Relaxed structures from a DFT study of an O vacancy holding one H in amorphous In-Ga-Zn oxide (In:Ga:Zn = 3:1:2)

They can include metastable forms and reference structures, such as a clean host or a free molecule. Learned potentials proposed many of the starting structures, and made any amorphous part.

A periodic cell (Ga12HIn36O95Zn24, charge +1), relaxed in HSE06:
168
Lattice="12.9333 0 0 0 12.9333 0 0 0 12.9333" pbc="T T T"
O 4.797 8.457 0.022
H 1.043 10.61 0.025
Ga 0.758 4.577 0.061
O 7.024 6.582 0.051
In 11.1 9.137 0.058
O 3.931 11.454 0.105
O 7.928 3.958 0.44
O 7.183 10.502 0.388
O 7.643 0.559 0.646
Zn 10.746 6.022 0.564
Zn 3.271 2.628 0.761
In 5.995 4.761 0.757
O 4.133 5.453 0.794
O 12.483 5.531 1.058
O 10.778 12.578 1.088
Zn 8.404 7.535 1.196
O 1.972 6.817 1.343
In 0.676 8.331 1.318
In 8.97 11.413 1.267
O 1.701 3.769 1.439
Zn 5.828 9.302 1.401
O 0.021 0.836 1.469
O 10.718 3.299 1.48
Ga 12.764 11.929 1.533
O 9.818 9.524 1.854
O 3.147 1.189 2.143
O 9.472 6.056 2.135
In 3.624 12.014 2.059
O 5.643 12.606 2.154
In 10.972 1.426 2.434
Ga 7.261 0.919 2.502
In 8.708 4.114 2.469
O 7.184 8.409 2.501
O 1.644 11.881 2.526
In 3.065 5.525 2.563
In 12.777 4.294 2.744
O 6.672 5.029 2.743
O 8.813 2.009 2.781
O 4.7 10.192 2.83
O 12.277 10.875 2.951
O 8.07 12.124 3.047
In 1.281 1.12 3.219
Ga 11.111 9.522 3.156
O 6.094 2.027 3.414
O 1.541 8.868 3.365
Zn 4.187 1.975 3.574
O 12.618 2.409 3.571
O 4.243 6.947 3.615
O 3.985 3.983 3.749
In 6.361 6.904 3.748
O 11.721 7.882 3.743
O 1.313 5.44 3.917
In 6.126 11.406 3.865
Zn 8.32 9.107 4.002
O 11.311 4.849 4.056
In 10.169 6.52 4.087
In 3.591 8.862 4.155
O 10.589 0.503 4.273
In 1.07 10.844 4.302
In 6.161 3.805 4.523
O 10.016 10.04 4.556
O 8.351 4.048 4.706
O 8.333 7.264 4.694
O 2.544 1.876 4.767
Zn 9.132 2.214 4.811
In 0.66 7.468 4.781
In 9.147 12.012 4.951
O 0.593 12.83 4.962
In 2.298 3.953 5.135
O 3.052 10.662 5.09
O 7.471 10.451 5.151
O 5.488 8.417 5.345
O 8.052 0.742 5.467
O 6.151 5.667 5.544
O 5.333 12.452 5.481
O 0.153 9.726 5.833
In 11.813 0.723 5.947
O 2.487 7.643 5.856
In 11.738 4.545 6.032
In 4.383 6.715 6.118
Zn 11.213 10.068 6.08
Zn 1.914 0.707 6.23
O 10.674 2.609 6.21
O 10.195 5.965 6.294
O 5.69 2.748 6.38
O 0.631 3.815 6.375
In 8.082 5.768 6.382
Ga 4.071 11.467 6.383
O 3.526 4.86 6.51
O 12.743 6.763 6.628
O 10.563 11.942 6.636
In 6.498 0.867 6.757
In 6.76 9.262 6.798
Ga 4.418 3.55 7.446
Zn 10.981 7.353 7.437
O 2.93 12.473 7.357
O 3.05 2.278 7.544
O 0.221 1.035 7.555
Zn 1.525 7.085 7.567
O 7.664 7.536 7.608
Zn 0.573 10.034 7.636
O 4.939 10.307 7.592
In 9.419 2.764 7.832
O 10.745 9.263 7.778
Zn 1.124 2.782 7.857
O 8.21 4.391 7.952
O 4.49 7.448 8.101
O 7.761 10.656 8.113
O 8.091 1.281 8.196
In 9.82 11.029 8.412
O 5.437 0.129 8.455
Ga 3.697 0.835 8.589
O 1.692 8.79 8.712
O 5.146 4.621 8.761
O 2.28 5.855 8.876
In 3.721 9.206 8.951
O 0.004 11.034 9.116
O 10.805 3.257 9.249
Ga 4.088 6.038 9.214
O 10.02 6.809 9.218
Zn 0.504 12.84 9.166
Ga 8.253 7.333 9.333
In 6.106 11.227 9.289
Zn 6.941 4.329 9.387
O 0.94 3.362 9.695
O 2.257 0.55 9.766
O 4.204 2.376 9.849
Zn 10.662 5.031 9.904
O 12.384 5.981 9.9
O 9.907 12.473 9.864
Ga 1.054 5.212 10.036
In 8.191 0.735 10.136
Zn 12.179 2.411 10.213
O 7.4 5.982 10.326
Zn 11.416 7.594 10.266
O 5.202 9.633 10.359
Zn 2.414 2.456 10.53
O 2.761 10.756 10.521
O 7.815 8.646 10.561
In 0.913 9.769 10.583
O 7.126 2.471 10.803
O 4.344 6.77 10.856
O 7.275 11.941 10.894
O 12.508 0.65 10.985
O 11.988 9.089 11.1
Ga 5.324 2.166 11.259
In 6.11 7.748 11.428
O 5.023 0.365 11.497
Zn 8.185 10.255 11.493
In 3.033 12.623 11.508
O 1.794 5.31 11.71
O 10.17 4.819 11.848
In 10.803 12.666 11.769
O 9.824 1.706 11.873
Zn 8.373 5.546 12.003
Zn 3.705 9.766 12.018
O 12.554 3.212 12.182
O 2.337 1.568 12.28
O 1.903 8.78 12.288
O 9.886 10.805 12.28
Zn 0.461 1.432 12.632
Ga 10.712 3.217 12.588
In 3.14 6.896 12.573
Zn 8.018 2.209 12.661
O 9.83 7.518 12.699
O 0.417 11.331 12.792
O 5.043 2.976 12.884
In 6.069 12.232 12.897

A periodic cell (Ga12HIn36O95Zn24, charge +1), relaxed in r2SCAN:
168
Lattice="12.9333 0 0 0 12.9333 0 0 0 12.9333" pbc="T T T"
O 3.921 11.436 0.036
Ga 0.76 4.545 0.098
O 7.147 6.635 0.1
O 7.132 10.462 0.347
O 7.978 3.964 0.43
Zn 10.797 5.994 0.536
O 7.604 0.571 0.623
Zn 3.325 2.645 0.77
In 6.046 4.75 0.757
O 4.144 5.339 0.85
O 12.564 5.618 1.137
O 10.628 12.609 1.117
Zn 8.54 7.652 1.18
In 8.911 11.386 1.229
O 2.091 6.952 1.343
O 0.015 0.736 1.394
Zn 5.819 9.264 1.376
Ga 12.807 11.803 1.436
O 10.76 3.325 1.479
O 1.698 3.753 1.495
In 0.356 7.935 1.708
O 9.782 9.406 1.739
In 3.616 11.953 2.019
O 3.136 1.146 2.104
O 9.529 6.11 2.086
O 5.622 12.584 2.114
In 10.928 1.365 2.388
O 1.614 11.759 2.407
Ga 7.24 0.915 2.477
In 8.764 4.14 2.47
O 7.182 8.417 2.501
In 3.042 5.527 2.598
O 6.712 5.012 2.745
O 8.792 2.021 2.756
In 12.76 4.226 2.786
O 4.691 10.145 2.801
O 12.223 10.838 2.908
O 8.037 12.118 3.044
Ga 11.05 9.482 3.073
In 1.261 1.06 3.155
O 6.069 2.006 3.401
O 1.514 8.774 3.456
Zn 4.168 1.931 3.563
O 12.575 2.316 3.555
O 4.247 6.918 3.649
O 11.779 7.831 3.628
In 6.369 6.888 3.744
O 3.99 3.957 3.761
In 6.104 11.389 3.842
O 1.289 5.449 3.935
Zn 8.246 9.095 4.026
O 11.268 4.8 4.068
In 10.177 6.518 4.097
In 3.593 8.839 4.173
O 10.544 0.49 4.262
In 1.032 10.782 4.262
In 6.167 3.781 4.521
O 9.964 9.984 4.476
O 2.52 1.839 4.724
O 8.377 4.056 4.715
O 8.336 7.25 4.696
Zn 9.162 2.219 4.78
O 0.595 12.77 4.897
In 0.661 7.487 4.951
O 3.049 10.69 5.025
In 9.109 12.009 4.962
In 2.322 3.93 5.152
O 7.461 10.473 5.178
O 5.513 8.418 5.359
O 5.325 12.488 5.442
O 8.068 0.786 5.486
O 6.16 5.649 5.551
O 0.089 9.628 5.778
In 11.824 0.713 5.889
O 2.528 7.669 5.949
Zn 11.139 10.025 5.98
In 11.725 4.542 6.073
Zn 1.897 0.678 6.183
O 10.684 2.597 6.183
In 4.42 6.716 6.174
O 0.623 3.772 6.339
O 10.226 6.013 6.316
Ga 4.064 11.492 6.335
O 5.713 2.755 6.39
In 8.101 5.733 6.394
O 3.51 4.875 6.553
O 10.578 11.899 6.594
In 6.511 0.866 6.774
O 12.78 6.707 6.757
In 6.784 9.268 6.836
O 2.916 12.471 7.335
O 0.251 1.037 7.484
O 3.058 2.299 7.495
Ga 4.446 3.563 7.466
Zn 11.045 7.318 7.591
O 7.667 7.504 7.607
O 4.961 10.352 7.556
Zn 1.574 7.117 7.665
Zn 0.247 9.925 7.653
In 9.403 2.687 7.795
Zn 1.137 2.783 7.846
O 10.932 9.263 7.751
O 8.251 4.363 7.983
O 7.854 10.638 8.144
O 4.488 7.502 8.165
O 8.119 1.188 8.255
O 5.418 0.152 8.436
Ga 3.686 0.854 8.542
In 9.985 11.021 8.465
O 5.241 4.676 8.701
O 1.612 8.886 8.667
In 3.648 9.311 8.87
O 2.31 5.909 8.984
O 12.742 11.139 9.046
Zn 0.511 12.883 9.117
O 10.819 3.202 9.209
Ga 4.146 6.04 9.24
O 10.026 6.776 9.248
Ga 8.255 7.282 9.326
In 6.161 11.281 9.267
Zn 6.987 4.25 9.443
O 2.253 0.616 9.726
O 0.944 3.383 9.672
O 4.227 2.445 9.806
Zn 10.654 4.968 9.831
O 10.06 12.461 9.916
Ga 1.046 5.225 10.09
O 12.348 5.937 10.069
In 8.389 0.758 10.237
Zn 12.199 2.403 10.191
O 5.154 9.688 10.318
O 7.428 5.942 10.354
Zn 2.443 2.525 10.514
O 7.805 8.63 10.524
In 0.784 9.909 10.512
O 2.658 10.825 10.509
Zn 11.182 7.36 10.746
O 7.164 2.522 10.777
O 4.511 6.557 10.935
O 7.319 11.97 10.893
O 12.604 0.689 10.955
O 11.972 9.025 10.97
Ga 5.359 2.181 11.212
O 5.029 0.375 11.419
In 6.167 7.715 11.446
Zn 8.179 10.246 11.432
In 3.031 12.677 11.474
O 10.199 4.8 11.836
O 1.851 5.216 11.755
O 2.069 8.544 11.83
In 11.024 12.499 11.83
O 9.835 1.672 11.861
Zn 3.813 9.792 11.874
Zn 8.406 5.515 12.01
O 12.565 3.221 12.211
O 2.371 1.635 12.268
O 9.814 10.773 12.262
O 10.102 7.521 12.515
Zn 0.495 1.448 12.62
Ga 10.707 3.181 12.573
In 3.235 6.766 12.562
Zn 8.018 2.209 12.669
H 1.619 8.707 12.671
O 12.657 11.137 12.663
In 6.057 12.229 12.844
O 5.103 2.943 12.877
O 4.781 8.435 12.916
In 11.277 9.316 12.914

A periodic cell (Ga12HIn36O95Zn24, charge +1), relaxed in HSE06:
168
Lattice="12.9333 0 0 0 12.9333 0 0 0 12.9333" pbc="T T T"
Ga 0.759 4.519 0.088
O 7.157 6.618 0.101
O 3.964 11.44 0.074
O 7.957 3.955 0.439
O 7.134 10.483 0.369
Zn 10.809 5.999 0.541
O 7.55 0.601 0.633
Zn 3.297 2.618 0.771
In 6.044 4.732 0.78
O 4.182 5.396 0.869
O 12.569 5.581 1.12
O 10.538 12.682 1.083
Zn 8.556 7.635 1.185
In 8.916 11.376 1.242
O 2.092 6.943 1.325
O 0.003 0.711 1.421
Zn 5.816 9.269 1.387
Ga 12.867 11.788 1.448
O 10.713 3.303 1.468
O 1.705 3.748 1.486
In 0.422 8.008 1.709
O 9.815 9.431 1.77
In 3.642 11.962 2.035
O 3.125 1.14 2.139
O 9.539 6.097 2.095
O 5.627 12.586 2.158
In 10.914 1.37 2.387
O 1.649 11.74 2.395
Ga 7.23 0.92 2.486
In 8.767 4.132 2.468
O 7.196 8.409 2.501
In 3.062 5.556 2.596
O 8.778 2.022 2.775
In 12.787 4.257 2.779
O 6.723 5.015 2.751
O 4.703 10.153 2.837
O 12.244 10.855 2.911
O 8.042 12.117 3.045
Ga 11.076 9.501 3.107
In 1.249 1.093 3.163
O 6.06 2.022 3.405
O 12.574 2.353 3.517
O 1.536 8.779 3.471
Zn 4.153 1.974 3.573
O 4.271 6.936 3.649
In 6.391 6.889 3.742
O 11.792 7.848 3.654
O 3.984 3.99 3.767
O 1.305 5.467 3.924
In 6.124 11.393 3.86
Zn 8.291 9.091 4.024
O 11.286 4.812 4.052
In 10.204 6.523 4.091
In 3.616 8.842 4.198
In 1.056 10.805 4.234
O 10.56 0.494 4.261
In 6.189 3.784 4.519
O 10.005 10 4.512
O 2.488 1.893 4.729
O 8.387 4.05 4.709
O 8.365 7.239 4.686
Zn 9.137 2.195 4.786
In 9.133 12 4.942
O 0.605 12.79 4.883
In 0.671 7.502 4.953
In 2.305 3.97 5.147
O 3.033 10.662 5.072
O 7.479 10.458 5.165
O 5.529 8.403 5.37
O 8.068 0.746 5.5
O 6.184 5.644 5.538
O 5.329 12.466 5.457
O 0.118 9.709 5.771
In 11.812 0.679 5.904
O 2.552 7.649 5.934
In 11.674 4.474 6.039
In 4.439 6.692 6.147
Zn 11.174 10.032 6.073
Zn 1.897 0.708 6.185
O 10.664 2.565 6.202
O 10.247 5.985 6.311
O 5.707 2.733 6.37
O 0.615 3.869 6.366
In 8.12 5.744 6.385
Ga 4.066 11.488 6.354
O 3.522 4.864 6.543
O 10.562 11.926 6.606
In 6.511 0.856 6.773
O 12.78 6.835 6.766
In 6.805 9.268 6.823
O 2.892 12.459 7.329
Ga 4.441 3.536 7.437
O 0.239 1.056 7.472
O 3.045 2.288 7.502
Zn 0.679 10.16 7.496
O 4.966 10.331 7.544
Zn 11.018 7.355 7.579
O 7.671 7.503 7.606
Zn 1.575 7.125 7.658
O 10.617 9.251 7.721
In 9.399 2.693 7.819
Zn 1.12 2.807 7.832
O 8.233 4.352 7.946
O 4.549 7.416 8.142
O 7.768 10.675 8.132
O 8.115 1.199 8.266
O 5.387 0.145 8.412
In 9.856 11.037 8.428
Ga 3.662 0.851 8.558
O 1.752 8.934 8.604
O 5.21 4.606 8.718
In 3.769 9.201 8.848
O 12.878 11.117 8.933
O 2.308 5.926 8.99
Zn 0.488 12.909 9.139
O 10.818 3.226 9.2
Ga 4.147 5.991 9.238
O 10.032 6.784 9.27
Ga 8.261 7.289 9.327
In 6.118 11.304 9.275
Zn 6.982 4.253 9.418
O 2.249 0.592 9.745
O 0.939 3.385 9.671
O 4.198 2.409 9.829
Zn 10.675 4.986 9.856
O 10.025 12.417 9.92
Ga 1.056 5.223 10.099
O 12.365 5.939 10.127
In 8.374 0.746 10.238
Zn 12.186 2.423 10.206
O 7.437 5.933 10.341
O 5.122 9.729 10.318
In 0.815 9.869 10.406
Zn 2.416 2.497 10.53
O 7.768 8.624 10.529
O 2.598 10.839 10.662
O 7.14 2.5 10.777
Zn 11.194 7.39 10.752
O 12.552 0.68 10.946
O 4.519 6.562 10.915
O 7.296 11.972 10.887
O 12.045 9.024 11.004
Ga 5.34 2.174 11.223
O 5.016 0.372 11.447
Zn 8.152 10.246 11.449
In 6.174 7.678 11.471
In 3.029 12.674 11.511
O 2.071 8.414 11.71
O 9.805 1.689 11.823
O 1.874 5.164 11.754
In 10.981 12.495 11.848
O 10.19 4.803 11.85
Zn 3.772 9.784 11.905
Zn 8.386 5.479 12.006
O 12.542 3.198 12.216
O 2.33 1.597 12.286
O 9.8 10.758 12.272
H 1.443 8.477 12.438
In 3.242 6.744 12.548
O 10.144 7.552 12.542
Zn 0.449 1.416 12.625
Ga 10.682 3.178 12.573
Zn 8.003 2.207 12.656
O 12.592 11.164 12.701
O 5.061 2.965 12.87
O 4.79 8.438 12.904
In 11.294 9.343 12.922
In 6.054 12.235 12.863
